Relaxed structures from a DFT study of AlMe2Cl adsorbed on α-cristobalite SiO2(101) with 2.4 OSiMe3 and 2.4 OH per nm²

They can include metastable forms and reference structures, such as a clean host or a free molecule. Learned potentials proposed many of the starting structures, and made any amorphous part.

A slab (C12H48O64Si36), relaxed in r2SCAN+rVV10 with the first 40 atoms held:
160
Lattice="12.8567 0 0 -2.0524 12.6918 0 0 0 29" pbc="T T F"
H 7.08 2.814 5
H 3.353 5.987 5
H -0.375 9.16 5
H 8.755 12.333 5
H 1.73 0.184 5.474
H 10.859 3.357 5.474
H 7.132 6.53 5.474
H 3.405 9.703 5.474
O 5.86 1.102 6.332
O 2.133 4.275 6.332
O 11.262 7.448 6.332
O 7.535 10.621 6.332
Si 6.589 2.542 6.355
Si 2.862 5.715 6.355
Si -0.866 8.888 6.355
Si 8.264 12.061 6.355
Si 2.254 0.294 6.843
O 9.267 0.518 6.773
Si 11.383 3.467 6.843
O 5.539 3.691 6.773
Si 7.656 6.64 6.843
O 1.812 6.864 6.773
Si 3.929 9.813 6.843
O 10.941 10.037 6.773
O 0 2.816 6.898
O 9.129 5.989 6.898
O 5.402 9.162 6.898
O 1.675 12.335 6.898
Si 5.232 0.017 7.345
O 2.383 1.84 7.29
Si 1.505 3.19 7.345
O 11.512 5.013 7.29
Si 10.634 6.363 7.345
O 7.785 8.186 7.29
Si 6.907 9.536 7.345
O 4.058 11.358 7.29
O 7.806 2.577 7.414
O 4.078 5.75 7.414
O 0.351 8.923 7.414
O 9.48 12.096 7.414
Si 9.104 1.722 7.835
Si 5.377 4.891 7.847
Si 1.649 8.069 7.839
O 10.41 2.671 7.866
O 6.681 5.845 7.866
O 2.957 9.016 7.865
Si 10.778 11.235 7.854
O -0.774 12.19 7.865
O 5.281 0.634 8.836
O 10.676 7 8.828
O 6.937 10.15 8.846
O 1.52 3.802 8.85
O 8.881 1.123 9.31
O 5.18 4.295 9.334
O 1.431 7.486 9.324
O 10.587 10.639 9.344
O 9.605 5.069 10.219
O 2.114 11.408 10.235
Si 4.835 0.186 10.32
O 0.482 1.889 10.299
Si 10.247 6.552 10.317
O 5.875 8.225 10.258
Si 6.507 9.71 10.341
Si 1.119 3.372 10.358
O 11.092 0.574 10.656
O 7.372 3.765 10.733
O 3.632 6.936 10.675
Si 9.596 1.162 10.752
Si 5.861 4.323 10.8
Si 2.136 7.527 10.773
O -0.113 10.094 10.791
Si -1.621 10.669 10.828
O 3.73 1.218 10.881
O 9.136 7.569 10.895
O 5.397 10.723 10.939
O 0.019 4.381 10.985
O 6.105 0.23 11.313
Si 12.548 0.882 11.293
O 9.684 2.672 11.331
O 2.411 3.431 11.325
Si 8.872 4.066 11.26
O 11.53 6.599 11.289
Si 5.104 7.227 11.274
O 7.768 9.757 11.343
Si 1.387 10.424 11.302
O 5.912 5.833 11.388
O 2.209 9.031 11.372
O -1.552 12.182 11.402
O 8.72 0.244 11.737
Si 3.636 2.512 11.846
O 4.996 3.384 11.782
O 1.277 6.597 11.761
O 10.342 9.751 11.809
Si 5.313 12.062 11.848
Si -0.087 5.738 11.865
Si 8.999 8.854 11.875
O 12.449 1.484 12.795
O 8.909 4.675 12.762
O 5.051 7.834 12.778
O 1.428 11.062 12.793
H 12.065 2.359 12.912
H 8.459 5.508 12.927
H 4.669 8.708 12.904
H 1.077 11.95 12.921
O 3.389 1.994 13.348
O -0.308 5.408 13.423
O 8.73 8.333 13.364
H 0.016 8.493 13.438
O 5.138 11.688 13.401
H 7.641 2.133 13.629
H 11.181 8.211 13.846
H 5.956 1.723 13.951
H 3.871 4.96 14.17
C -0.657 8.142 14.225
H 9.877 0.35 14.283
H 6.409 9.886 14.325
C 6.966 1.682 14.361
H 0.927 3.625 14.397
H 6.858 6.058 14.393
H 2.259 6.817 14.537
H 5.244 3.986 14.692
Si -0.174 6.424 14.746
Si 5.438 12.628 14.752
Si 3.177 2.669 14.858
C 4.2 4.226 14.909
Si 8.092 8.137 14.881
H 0.834 1.986 15.041
C 1.361 2.939 15.125
H 8.451 5.64 15.062
C 7.625 6.35 15.117
H -0.56 8.843 15.058
C 6.555 9.156 15.12
C 7.262 12.658 15.137
H 5.669 8.52 15.153
H 6.998 2.312 15.255
C 1.586 6.514 15.343
H 7.668 11.681 15.397
H 10.547 5.639 15.721
H 1.948 5.573 15.753
H 3.393 11.765 15.815
H 4.164 4.708 15.889
H 9.678 9.713 15.931
H 3.317 0.465 15.967
H 9.5 0.639 15.979
C 11.587 5.674 16.047
H 4.845 1.334 16.133
C 3.763 1.449 16.13
H 1.176 3.34 16.125
H 7.17 6.242 16.106
H 1.655 7.271 16.129
H 10.25 8.058 16.136
C 9.361 8.686 16.128
H 6.619 9.698 16.065
C 4.435 11.866 16.12
H 11.903 4.647 16.246
H 4.805 10.87 16.364
H 11.631 6.227 16.988
H 4.464 12.47 17.031
H 3.46 1.783 17.126
H 8.921 8.659 17.128
